Relaxed structures from a DFT study of the intrinsic stacking fault on (111) in a random zinc-blende In0.25Al0.75P alloy

They can include metastable forms and reference structures, such as a clean host or a free molecule. Learned potentials proposed many of the starting structures, and made any amorphous part.

The alloy (54 Al, 18 In and 72 P atoms), relaxed in r2SCAN:
144
Lattice="11.8372 -6.8342 0 0 13.6684 0 -1.9729 1.139 19.3534" pbc="T T T"
Al 7.878 -4.518 0.403
In 5.903 -1.177 0.423
Al 9.913 -1.179 0.426
Al 1.984 -1.127 0.413
In 7.883 2.245 0.416
Al 0.019 2.298 0.414
Al 3.846 2.284 0.409
Al 1.973 5.694 0.417
Al 5.82 5.747 0.419
In 9.912 5.751 0.417
Al 0.108 9.068 0.41
Al 3.936 9.091 0.411
P 7.894 -4.346 2.779
P 9.888 -1.124 2.84
P 3.764 2.168 2.788
P -0.003 2.28 2.818
P 1.976 5.684 2.821
P 5.783 5.774 2.782
P 0.175 9.016 2.784
P 3.956 9.119 2.817
P 1.971 12.504 2.83
P 7.877 2.152 2.922
P 9.964 5.764 2.927
P 5.913 -1.141 2.968
Al 9.909 -3.387 3.602
Al 3.921 -0.046 3.641
Al 1.933 3.436 3.607
In 5.807 3.395 3.645
Al 0.029 6.807 3.628
In 7.854 6.943 3.645
Al 2.012 10.245 3.626
Al 5.888 10.252 3.636
Al 7.911 -0.057 3.695
Al 0.056 0.03 3.659
In 9.956 3.356 3.677
Al 3.886 6.871 3.65
P 10.006 -3.469 5.981
P 4.047 -0.09 6.014
P 1.979 3.556 5.986
P 0.005 6.857 6.03
P 1.954 10.237 6.024
P 5.818 10.163 6.008
P -0.083 13.604 6.036
P 7.918 0.11 6.066
P 3.928 6.846 6.056
P 9.96 3.345 6.193
P 5.779 3.385 6.161
P 7.846 6.975 6.165
Al 9.867 -5.684 6.849
In 7.906 -2.314 6.835
In 1.997 1.162 6.834
Al 0.026 4.608 6.808
Al 1.97 7.976 6.841
Al 3.92 11.331 6.794
Al 5.913 1.134 6.859
Al 9.902 1.109 6.917
Al 3.905 4.607 6.892
In 7.878 4.569 6.95
Al 5.85 7.978 6.918
Al 0.023 11.374 6.868
P 5.928 1.255 9.233
P 0.033 4.693 9.191
P 9.773 7.917 9.225
P 1.977 7.972 9.239
P 3.944 11.237 9.157
P -0.112 11.344 9.24
P 9.855 1.123 9.313
P 2.095 1.211 9.346
P 3.956 4.598 9.287
P 5.898 7.958 9.316
P 8.018 -2.368 9.358
P 7.865 4.575 9.478
Al 1.999 5.72 10.042
Al 0.011 9.093 10.016
In 5.918 -1.141 10.07
Al 9.908 -1.142 10.061
In -0.035 2.325 10.111
Al 3.997 2.349 10.113
Al 7.895 2.287 10.074
Al 9.846 5.708 10.089
Al 3.933 9.066 10.077
Al 7.876 9.063 10.107
In 1.97 12.485 10.132
Al 5.895 5.715 10.15
P 9.884 -1.276 12.418
P 7.79 2.319 12.429
P 2.104 5.603 12.42
P 0.147 9.164 12.373
P 7.864 -4.54 12.502
P 3.936 2.264 12.511
P 5.923 5.717 12.549
P 9.884 5.87 12.46
P 3.942 9.108 12.479
P 5.748 -1.198 12.587
P -0.011 2.284 12.645
P 1.954 12.536 12.669
Al 9.837 -3.455 13.338
In 7.869 -0.043 13.326
Al 1.979 3.393 13.296
Al 5.875 3.427 13.279
In 9.903 3.458 13.252
In 0.059 6.807 13.306
Al 3.947 6.846 13.255
Al 7.894 6.882 13.28
Al 5.89 10.233 13.297
Al 2.019 10.255 13.329
Al 0 0.023 13.369
Al 3.895 0.024 13.381
P 5.92 3.287 15.645
P 3.814 6.904 15.617
P 8.008 6.908 15.649
P 9.831 -3.391 15.729
P 5.927 -3.241 15.669
P 1.815 3.337 15.67
P 1.992 10.242 15.72
P -0.006 13.632 15.747
P 3.916 0.019 15.768
P 10.06 3.303 15.779
P 0.007 6.801 15.847
P 7.944 -0.001 15.855
Al 9.925 -5.651 16.511
Al 3.928 -2.263 16.501
Al 1.927 1.122 16.522
Al 5.933 1.075 16.512
In 3.875 4.534 16.515
In 7.972 4.516 16.495
In 5.897 8.041 16.509
Al 7.903 -2.259 16.572
Al 9.909 1.096 16.616
Al -0.046 4.534 16.552
Al 1.933 8.001 16.554
Al 0.07 11.384 16.562
P 6.031 1.031 18.872
P -1.839 1.232 18.894
P 1.885 1.204 18.909
P 1.916 7.992 18.947
P 3.92 11.255 18.886
P 7.902 -2.309 18.972
P 9.888 1.113 18.998
P 8.038 4.497 19.016
P -0.035 4.589 18.952
P 5.798 8.026 19.047
P 0.047 11.413 18.962
P 3.808 4.622 19.054

The alloy (54 Al, 18 In and 72 P atoms), relaxed in r2SCAN:
144
Lattice="11.8372 -6.8342 0 0 13.6684 0 0 -2.2781 19.3529" pbc="T T T"
In 9.85 -1.167 0.354
Al 1.994 -1.109 0.404
Al 5.828 -1.123 0.375
Al 0.053 2.234 0.424
Al 3.919 2.274 0.437
Al 7.799 2.311 0.427
Al 2.07 5.641 0.381
Al 9.87 5.729 0.437
Al 3.967 9.123 0.423
In 0.052 9.15 0.396
In 7.873 -4.58 0.452
Al 5.884 5.675 0.469
P 5.742 -1.244 2.763
P 1.97 -1.139 2.811
P 0.027 2.29 2.838
P 3.934 2.264 2.835
P 7.76 2.342 2.788
P 2.144 5.593 2.762
P 9.88 5.899 2.806
P 3.952 9.085 2.837
P 9.85 -1.262 2.872
P 5.922 5.703 2.861
P 0.105 9.167 2.909
P 7.888 -4.549 2.989
Al 5.896 -3.452 3.642
Al 0.054 0.031 3.614
Al 3.907 0.012 3.602
In 7.787 -0.036 3.642
Al 1.995 3.393 3.634
In 9.836 3.51 3.645
Al 3.972 6.826 3.636
Al 7.867 6.839 3.647
Al 2.028 10.277 3.649
Al 9.89 -3.461 3.683
Al 5.857 3.443 3.654
In 0.087 6.763 3.663
P 6.019 -3.504 6.015
P 0.146 -0.05 5.99
P 3.952 0.134 5.984
P 1.977 3.442 6.034
P 7.795 6.749 6.016
P 3.922 6.82 6.031
P 1.886 10.184 6.028
P 9.896 -3.299 6.057
P 5.902 3.425 6.059
P 7.755 -0.039 6.158
P 9.821 3.553 6.164
P 0.095 6.757 6.182
In 9.883 -5.723 6.835
In 3.965 -2.258 6.832
Al 2.002 1.193 6.811
Al 3.942 4.558 6.844
Al 5.892 7.916 6.794
Al 0.003 11.4 6.849
Al 7.889 -2.286 6.86
In 9.853 1.147 6.948
Al 5.88 1.185 6.887
Al 0.039 4.528 6.922
Al 7.826 4.559 6.915
Al 1.99 7.957 6.867
P 7.904 -2.163 9.235
P 2.002 1.283 9.195
P 11.745 4.503 9.224
P 3.946 4.559 9.243
P 5.915 7.825 9.158
P 1.858 7.927 9.239
P 11.827 -2.292 9.318
P 4.068 -2.207 9.341
P 5.929 1.181 9.28
P 7.872 4.543 9.311
P 9.991 -5.778 9.359
P 9.84 1.157 9.477
Al 3.974 2.303 10.038
Al 1.98 5.68 10.027
In 7.891 -4.559 10.077
In 1.94 -1.09 10.102
Al 5.97 -1.068 10.105
Al 9.87 -1.13 10.078
Al 0.04 2.28 10.077
Al 7.868 2.299 10.141
Al 11.821 2.292 10.086
Al 5.906 5.65 10.071
Al 9.847 5.651 10.104
In 3.939 9.07 10.134
P 9.769 -1.098 12.433
P 0.01 2.147 12.44
P 4.083 2.18 12.412
P 2.109 5.75 12.389
P 5.914 -1.155 12.5
P 7.899 2.3 12.537
P 5.915 5.686 12.471
P 9.836 5.714 12.5
P 0.029 9.288 12.456
P 7.721 -4.621 12.595
P 1.972 -1.132 12.633
P 3.924 9.118 12.673
Al 5.922 3.424 13.246
Al 11.82 -6.881 13.33
Al 3.961 -0.028 13.293
Al 7.85 0.011 13.264
In 2.043 3.383 13.303
Al 9.873 3.463 13.258
Al 3.995 6.834 13.327
Al 7.855 6.809 13.304
In 0.03 6.887 13.281
Al 5.867 -3.39 13.371
In 9.826 -3.45 13.359
Al 1.974 10.285 13.374
P 7.89 -0.122 15.624
P 5.792 3.48 15.606
P 9.988 3.489 15.62
P 11.822 -6.828 15.717
P 3.804 -0.081 15.668
P 3.973 6.821 15.716
P 7.881 6.996 15.68
P 5.882 -3.386 15.754
P 2.002 3.378 15.842
P 0.168 6.751 15.817
P 1.964 10.236 15.755
P 9.884 -3.4 15.901
Al 9.886 -5.699 16.516
Al 3.906 -2.288 16.54
Al 1.941 1.103 16.547
In 5.859 1.118 16.52
In 9.897 1.129 16.533
In 7.882 4.595 16.497
Al 2.059 7.983 16.538
Al 5.891 8.014 16.505
Al 0.039 11.42 16.541
Al 7.855 -2.3 16.553
Al 0.063 4.513 16.579
Al 3.931 4.583 16.563
P 9.976 -5.827 18.871
P 3.91 -2.229 18.941
P 7.75 -2.204 18.938
P 1.988 1.101 18.949
P 0.152 4.49 18.931
P 5.836 8.036 18.897
P 2.121 8.066 18.914
P 7.858 4.411 19.024
P 3.989 4.578 18.963
P 0.01 11.368 18.95
P 5.848 1.155 19.061
P 9.741 1.196 19.065

The alloy (54 Al, 18 In and 72 P atoms), relaxed in r2SCAN:
144
Lattice="11.8372 -6.8342 0 0 13.6684 0 1.9729 1.139 19.3539" pbc="T T T"
Al 11.829 -4.539 0.381
In 9.844 -1.181 0.432
In 2.003 -1.093 0.354
Al 5.923 -1.13 0.411
Al 3.952 2.294 0.435
In 11.858 2.263 0.383
Al 2.04 5.65 0.427
Al 9.788 5.751 0.415
Al 4.043 9.072 0.377
Al 7.862 9.101 0.434
Al 7.803 2.285 0.452
Al 5.897 5.712 0.473
P 11.843 -4.359 2.762
P 5.917 -1.166 2.829
P 7.72 2.169 2.823
P 3.938 2.271 2.833
P 2.008 5.702 2.841
P 9.744 5.781 2.78
P 4.113 9.017 2.759
P 7.895 9.132 2.833
P 11.838 2.157 2.894
P 5.912 5.693 2.863
P 2.065 12.588 2.875
P 9.862 -1.141 2.976
Al 9.841 -3.417 3.633
Al 3.99 0.016 3.645
Al 2.013 3.44 3.604
Al 5.874 3.433 3.62
In 9.774 3.401 3.641
Al 3.967 6.817 3.642
In 11.814 6.938 3.648
Al 5.945 10.246 3.626
Al 7.869 -0.051 3.652
Al 11.866 -0.051 3.679
Al 7.84 6.878 3.652
In 2.067 10.195 3.67
P 9.769 -3.506 6.006
P 3.855 -0.073 6.026
P 7.992 -0.094 6.022
P 2.112 3.365 5.983
P 5.921 3.553 5.997
P 3.947 6.862 6.039
P 5.895 10.236 6.024
P 11.867 0.116 6.054
P 7.878 6.847 6.057
P 9.733 3.387 6.158
P 11.798 6.974 6.165
P 2.071 10.18 6.187
Al 7.865 -2.342 6.794
In 11.853 -2.307 6.832
In 5.935 1.155 6.831
Al 3.967 4.609 6.812
Al 5.916 7.976 6.843
Al 1.978 1.15 6.852
Al 9.861 1.134 6.854
Al 7.854 4.605 6.885
Al 2.008 7.947 6.921
Al 9.801 7.978 6.915
Al 3.967 11.373 6.872
In 11.829 4.569 6.953
P 7.884 -2.433 9.158
P 1.883 1.083 9.227
P 9.874 1.254 9.228
P 3.971 4.695 9.197
P 5.917 7.974 9.241
P 3.831 11.342 9.244
P 6.035 1.206 9.343
P 7.9 4.596 9.278
P 1.962 7.959 9.318
P 9.846 7.958 9.311
P 11.963 -2.366 9.355
P 11.814 4.574 9.481
Al 5.945 5.718 10.034
Al 3.954 9.096 10.029
Al 11.822 -4.603 10.105
In 5.911 -1.184 10.142
In 9.863 -1.143 10.063
In 3.912 2.325 10.115
Al 7.94 2.346 10.101
Al 11.84 2.285 10.075
Al 2.01 5.695 10.072
Al 9.839 5.713 10.139
Al 7.879 9.062 10.07
Al 1.958 12.543 10.095
P 11.737 2.315 12.43
P 1.983 5.566 12.434
P 6.059 5.601 12.409
P 4.087 9.172 12.392
P 11.813 -4.538 12.5
P 7.883 2.26 12.497
P 9.87 5.714 12.533
P 7.89 9.1 12.468
P 2.002 12.708 12.467
P 9.697 -1.205 12.578
P 3.941 2.287 12.649
P 5.895 -1.132 12.682
Al 9.83 -3.443 13.288
Al 1.951 3.381 13.34
Al 5.934 3.396 13.293
Al 9.82 3.425 13.26
In 4.016 6.802 13.294
Al 7.898 6.841 13.25
Al 11.838 6.878 13.26
In 1.997 10.301 13.275
Al 5.978 10.25 13.333
Al 3.947 0.034 13.397
Al 7.847 0.021 13.364
In 11.797 -0.039 13.353
P 9.859 3.288 15.621
P 7.772 6.892 15.613
P 11.939 6.902 15.621
P 9.856 -3.255 15.659
P 7.872 0.018 15.744
P 5.78 3.346 15.667
P 1.945 3.443 15.732
P 5.967 10.231 15.724
P 3.939 -0.015 15.786
P 3.973 6.793 15.831
P 2.13 10.157 15.809
P 11.855 0.006 15.892
Al 11.831 -2.279 16.544
Al 7.889 -2.241 16.524
Al 5.913 1.136 16.516
Al 9.841 1.11 16.548
Al 1.985 1.18 16.522
In 7.841 4.532 16.535
In 11.862 4.538 16.533
In 9.846 8.033 16.515
Al 4.033 11.371 16.519
Al 3.917 4.527 16.555
Al 2.029 7.914 16.567
Al 5.902 7.984 16.561
P 13.685 -5.643 18.912
P 11.8 -2.427 18.918
P 7.928 -2.254 18.935
P 6.052 1.24 18.895
P 9.772 1.213 18.93
P 2.096 7.856 18.916
P 4.11 11.331 18.883
P 3.959 4.524 18.961
P 5.948 7.95 18.959
P 7.859 4.605 19.078
P 11.697 4.623 19.066
P 9.794 7.987 19.056

The alloy (54 Al, 18 In and 72 P atoms), relaxed in r2SCAN:
144
Lattice="11.8372 -6.8342 0 0 13.6684 0 0 -2.2781 19.3506" pbc="T T T"
Al 3.957 -2.284 0.421
In 7.871 -2.323 0.351
In 9.859 1.128 0.369
Al 1.985 1.164 0.396
Al 5.823 1.175 0.398
Al 0.065 4.486 0.377
Al 3.928 4.563 0.43
Al 2.069 7.947 0.388
Al 5.894 7.96 0.425
In 0.059 11.443 0.374
Al 9.888 -5.688 0.458
Al 7.804 4.613 0.457
P 4 -2.251 2.844
P 1.977 1.152 2.796
P 5.778 1.231 2.774
P 0.005 4.383 2.758
P 3.888 4.586 2.837
P 7.732 4.626 2.818
P 5.902 7.968 2.82
P 2.116 8.051 2.769
P 9.879 -5.75 2.869
P 7.899 -2.44 2.879
P 9.863 1.128 2.878
P 0.151 11.468 2.898
Al 5.92 -3.469 3.633
Al 9.886 -3.48 3.642
Al 0.061 0.03 3.642
Al 3.916 0.033 3.604
Al 1.976 3.391 3.628
Al 5.835 3.454 3.647
In 0.096 6.766 3.636
Al 3.963 6.84 3.633
Al 7.853 6.848 3.614
Al 2.046 10.268 3.64
In 7.789 -0.036 3.666
In 9.849 3.513 3.663
P 6.026 -3.519 6.014
P 9.891 -3.287 6.028
P 0.148 -0.039 6.021
P 3.949 0.138 5.992
P 1.976 3.437 6.034
P 3.926 6.815 6.036
P 7.794 6.766 5.998
P 1.878 10.165 6.025
P 5.903 3.424 6.058
P 7.751 -0.035 6.182
P 9.826 3.56 6.183
P 0.097 6.758 6.163
In 9.877 -5.705 6.834
In 3.963 -2.268 6.816
Al 2.005 1.196 6.83
Al 3.943 4.553 6.844
Al 5.892 7.911 6.802
Al 7.886 -2.289 6.858
In 9.859 1.148 6.949
Al 5.875 1.187 6.897
Al 0.035 4.528 6.904
Al 7.825 4.573 6.903
Al 1.991 7.946 6.869
Al 0.009 11.402 6.858
P 7.903 -2.17 9.233
P 2.006 1.282 9.212
P 11.75 4.5 9.232
P 3.946 4.553 9.245
P 5.916 7.821 9.165
P 1.853 7.92 9.239
P 11.823 -2.292 9.301
P 4.064 -2.214 9.329
P 5.926 1.179 9.289
P 7.871 4.546 9.301
P 9.988 -5.773 9.357
P 9.842 1.154 9.478
Al 1.977 5.673 10.02
In 7.889 -4.559 10.086
In 1.945 -1.095 10.112
Al 5.966 -1.075 10.099
Al 9.869 -1.134 10.073
Al 0.038 2.285 10.07
Al 3.976 2.303 10.056
Al 7.869 2.302 10.134
Al 11.82 2.288 10.095
Al 5.907 5.646 10.074
Al 9.847 5.653 10.097
In 3.934 9.066 10.131
P 9.767 -1.102 12.429
P 0.008 2.159 12.431
P 4.087 2.182 12.433
P 2.104 5.747 12.381
P 5.907 -1.162 12.494
P 7.901 2.304 12.529
P 5.92 5.687 12.474
P 9.837 5.723 12.491
P 0.025 9.286 12.466
P 7.724 -4.615 12.603
P 1.97 -1.135 12.645
P 3.916 9.115 12.67
Al 7.845 0.01 13.244
Al 11.818 -6.866 13.319
Al 3.961 -0.033 13.302
In 2.039 3.387 13.306
Al 5.932 3.428 13.257
Al 9.869 3.475 13.253
Al 3.992 6.828 13.315
Al 7.859 6.813 13.306
In 0.027 6.879 13.283
Al 5.859 -3.398 13.372
In 9.83 -3.448 13.373
Al 1.97 10.278 13.388
P 7.884 -0.128 15.599
P 5.817 3.483 15.622
P 9.98 3.508 15.614
P 11.822 -6.799 15.701
P 3.81 -0.097 15.68
P 3.964 6.801 15.698
P 7.889 7.002 15.685
P 5.871 -3.41 15.755
P 1.996 3.38 15.845
P 0.156 6.735 15.822
P 1.956 10.22 15.776
P 9.888 -3.401 15.919
Al 9.887 -5.691 16.538
Al 3.904 -2.311 16.549
Al 7.846 -2.31 16.516
Al 1.953 1.108 16.537
In 5.867 1.113 16.511
In 9.888 1.138 16.486
In 7.894 4.62 16.534
Al 2.052 7.952 16.533
Al 5.878 7.984 16.495
Al 0.036 11.454 16.503
Al 0.061 4.506 16.613
Al 3.933 4.565 16.551
P 9.977 -5.765 18.907
P 3.907 -2.296 18.948
P 7.726 -2.21 18.87
P 0.011 -2.119 18.884
P 2.027 1.12 18.93
P 3.994 4.515 18.941
P 2.098 7.9 18.905
P 5.795 7.884 18.877
P 5.881 1.166 19.047
P 9.735 1.26 18.997
P 0.141 4.478 18.977
P 7.894 4.598 19.078

The alloy (54 Al, 18 In and 72 P atoms), relaxed in r2SCAN:
144
Lattice="11.8372 -6.8342 0 0 13.6684 0 1.9729 1.139 19.3512" pbc="T T T"
In 0.04 11.432 0.347
In 7.865 -2.304 0.39
In 9.857 1.103 0.395
Al 2.008 1.173 0.366
Al 0.06 4.509 0.431
Al 3.934 4.564 0.42
Al 2.047 7.906 0.385
Al 5.891 7.965 0.433
Al 9.855 8 0.398
Al 3.978 11.389 0.367
Al 5.859 1.156 0.459
Al 7.807 4.619 0.459
P 2.113 1.21 2.746
P 11.845 -2.339 2.85
P 3.939 4.578 2.814
P 7.751 4.66 2.821
P 1.981 7.811 2.765
P 5.866 8.006 2.839
P 9.722 8.045 2.771
P 4.093 11.467 2.751
P 7.882 -2.293 2.934
P 9.868 0.969 2.914
P 5.962 1.16 2.872
P 11.852 4.563 2.861
Al 9.845 -3.422 3.63
Al 11.864 -0.071 3.643
Al 3.989 0.019 3.608
Al 2.022 3.422 3.602
Al 5.88 3.453 3.616
Al 3.949 6.816 3.637
Al 7.823 6.889 3.648
In 11.837 6.946 3.641
In 2.072 10.194 3.636
Al 7.886 -0.048 3.675
In 9.781 3.39 3.66
Al 5.923 10.251 3.654
P 9.773 -3.493 6.01
P 3.832 -0.085 6.001
P 7.994 -0.095 6.047
P 11.867 0.121 6.03
P 2.121 3.361 5.988
P 5.923 3.555 6.001
P 3.95 6.853 6.041
P 7.881 6.852 6.06
P 5.887 10.232 6.051
P 9.732 3.385 6.179
P 11.803 6.983 6.163
P 2.067 10.174 6.162
Al 7.864 -2.344 6.804
In 11.862 -2.299 6.831
In 5.916 1.148 6.817
Al 3.971 4.606 6.82
Al 9.865 1.132 6.863
Al 1.979 1.15 6.858
Al 7.854 4.608 6.892
In 11.835 4.573 6.944
Al 2.008 7.944 6.905
Al 5.916 7.97 6.852
Al 9.805 7.988 6.91
Al 3.954 11.369 6.869
P 7.888 -2.435 9.167
P 1.887 1.084 9.233
P 9.879 1.251 9.236
P 3.974 4.695 9.205
P 3.825 11.343 9.239
P 6.031 1.203 9.331
P 7.901 4.598 9.284
P 1.96 7.961 9.302
P 5.92 7.97 9.25
P 9.849 7.962 9.306
P 11.965 -2.359 9.354
P 11.817 4.576 9.475
Al 5.946 5.716 10.049
Al 3.95 9.094 10.019
Al 11.823 -4.599 10.1
In 5.908 -1.186 10.133
In 9.864 -1.144 10.076
In 3.915 2.324 10.121
Al 7.936 2.343 10.094
Al 11.844 2.288 10.072
Al 2.012 5.702 10.069
Al 9.843 5.717 10.136
Al 7.882 9.06 10.079
Al 1.957 12.543 10.099
P 11.739 2.318 12.426
P 1.98 5.573 12.43
P 6.056 5.595 12.426
P 4.077 9.166 12.38
P 11.812 -4.532 12.494
P 7.875 2.254 12.49
P 9.874 5.719 12.53
P 7.893 9.099 12.479
P 1.998 12.703 12.471
P 9.694 -1.202 12.592
P 5.887 -1.138 12.671
P 3.94 2.279 12.655
Al 9.813 3.426 13.24
Al 9.835 -3.439 13.303
Al 1.952 3.386 13.326
Al 5.932 3.386 13.306
In 4.012 6.804 13.302
Al 7.901 6.837 13.257
Al 11.842 6.888 13.26
Al 5.965 10.244 13.317
In 2 10.296 13.285
Al 3.944 0.024 13.4
Al 7.833 0.017 13.364
In 11.799 -0.032 13.358
P 9.851 3.289 15.593
P 7.783 6.887 15.621
P 11.956 6.921 15.622
P 9.874 -3.247 15.68
P 7.848 0.007 15.746
P 5.779 3.331 15.685
P 1.955 3.457 15.71
P 5.942 10.222 15.701
P 3.937 -0.031 15.791
P 3.97 6.804 15.84
P 2.13 10.156 15.823
P 11.857 0.023 15.9
Al 7.866 -2.268 16.486
Al 11.863 -2.256 16.545
Al 5.891 1.117 16.544
Al 9.819 1.11 16.51
Al 2.012 1.204 16.512
Al 3.918 4.538 16.543
In 7.842 4.521 16.533
In 11.854 4.545 16.488
Al 5.908 7.986 16.549
In 9.857 8.033 16.514
Al 4.027 11.363 16.548
Al 2.027 7.923 16.596
P 11.948 -2.314 18.918
P 5.909 1.136 18.939
P 9.703 1.205 18.863
P 1.983 1.303 18.893
P 3.986 4.556 18.939
P 5.968 7.934 18.939
P 4.071 11.299 18.925
P 7.791 11.297 18.865
P 11.692 4.648 18.999
P 2.098 7.887 18.954
P 7.86 4.562 19.075
P 9.847 8.009 19.052

The alloy (54 Al, 18 In and 72 P atoms), relaxed in r2SCAN:
144
Lattice="11.8372 -6.8342 0 0 13.6684 0 -1.9729 1.139 19.3517" pbc="T T T"
Al 9.907 -5.666 0.399
In 7.87 -2.305 0.424
Al 5.851 1.126 0.4
In 9.86 1.1 0.398
Al 1.991 1.164 0.425
Al 0.061 4.523 0.402
Al 3.91 4.577 0.39
Al 7.832 4.6 0.436
Al 2.036 7.941 0.422
Al 5.871 7.975 0.391
In 0.061 11.442 0.382
Al 3.946 11.374 0.391
P 10.013 -5.623 2.774
P 5.925 0.971 2.773
P 2.022 1.167 2.846
P 0.004 4.564 2.8
P 7.887 4.559 2.78
P 3.8 4.661 2.766
P 1.931 7.999 2.829
P 5.759 8.048 2.766
P 3.942 11.378 2.795
P 9.862 0.961 2.919
P 0.148 11.472 2.91
P 7.893 -2.339 2.985
Al 9.93 -3.415 3.633
Al 3.957 -0.051 3.602
In 5.824 3.376 3.611
Al 1.947 3.452 3.601
Al 3.877 6.877 3.641
In 7.88 6.935 3.617
Al 5.866 10.246 3.63
Al 7.875 -0.06 3.685
Al 0.058 0.044 3.651
In 9.924 3.375 3.671
Al 0.027 6.797 3.657
Al 2.018 10.247 3.653
P 10.02 -3.468 6.014
P 4.057 -0.103 5.991
P 1.983 3.556 5.988
P 5.809 10.17 6.009
P -0.103 13.601 6.032
P 7.897 0.13 6.06
P 5.784 3.377 6.139
P 3.939 6.84 6.052
P 0.015 6.852 6.058
P 7.858 6.98 6.145
P 1.958 10.226 6.051
P 9.943 3.354 6.19
In 7.903 -2.301 6.825
In 1.997 1.151 6.808
Al 0.038 4.605 6.834
Al 3.919 11.331 6.808
Al 9.867 -5.682 6.867
Al 5.899 1.135 6.865
Al 9.895 1.114 6.905
Al 3.914 4.6 6.882
In 7.867 4.577 6.95
Al 1.983 7.966 6.858
Al 5.858 7.98 6.902
Al 0.015 11.371 6.862
P 5.921 1.255 9.236
P 0.036 4.694 9.214
P 9.77 7.917 9.238
P 3.944 11.241 9.17
P -0.119 11.341 9.235
P 9.85 1.125 9.302
P 2.092 1.204 9.324
P 3.958 4.596 9.278
P 1.98 7.969 9.254
P 5.902 7.961 9.301
P 8.016 -2.359 9.351
P 7.861 4.577 9.477
Al 0.006 9.092 10.017
In 5.92 -1.139 10.081
Al 9.904 -1.135 10.065
In -0.028 2.318 10.114
Al 3.988 2.347 10.103
Al 7.893 2.286 10.067
Al 2.008 5.716 10.054
Al 5.892 5.72 10.141
Al 9.845 5.705 10.093
Al 3.94 9.064 10.078
Al 7.872 9.071 10.103
In 1.961 12.485 10.13
P 9.875 -1.264 12.424
P 7.792 2.317 12.422
P 2.119 5.595 12.433
P 0.137 9.162 12.377
P 7.864 -4.532 12.497
P 3.932 2.257 12.497
P 5.927 5.721 12.536
P 9.889 5.868 12.464
P 3.952 9.1 12.48
P 5.752 -1.2 12.598
P -0.002 2.279 12.649
P 1.945 12.532 12.666
Al 5.871 3.428 13.247
Al 9.844 -3.45 13.322
Al 1.987 3.385 13.311
In 9.894 3.459 13.268
In 0.068 6.799 13.299
Al 3.959 6.842 13.27
Al 7.897 6.888 13.262
Al 2.023 10.247 13.313
Al 5.889 10.231 13.31
Al 0 0.023 13.387
Al 3.887 0.02 13.367
In 7.86 -0.032 13.356
P 5.908 3.294 15.603
P 3.838 6.895 15.638
P 8.007 6.921 15.625
P 9.84 -3.381 15.706
P 5.921 -3.245 15.688
P 3.897 0.016 15.748
P 1.832 3.326 15.69
P 1.998 10.228 15.697
P 10.025 3.318 15.803
P 0.02 6.793 15.838
P -0.012 13.633 15.774
P 7.919 0.023 15.896
Al 9.909 -5.635 16.5
Al 3.915 -2.254 16.493
Al 7.912 -2.255 16.544
Al 5.882 1.104 16.5
Al -0.034 4.524 16.545
In 3.893 4.524 16.538
In 7.925 4.543 16.486
Al 1.948 7.992 16.543
In 5.918 8.039 16.539
Al 0.077 11.362 16.532
Al 1.929 1.111 16.551
Al 9.926 1.093 16.594
P 5.773 1.191 18.85
P 9.894 -5.542 18.877
P 7.999 -2.311 18.916
P 1.933 1.122 18.95
P 0.031 4.535 18.941
P 1.995 7.95 18.927
P 0.115 11.301 18.905
P 3.84 11.321 18.875
P 7.781 4.646 18.998
P -1.837 7.904 18.954
P 3.908 4.563 19.084
P 5.918 8.018 19.086
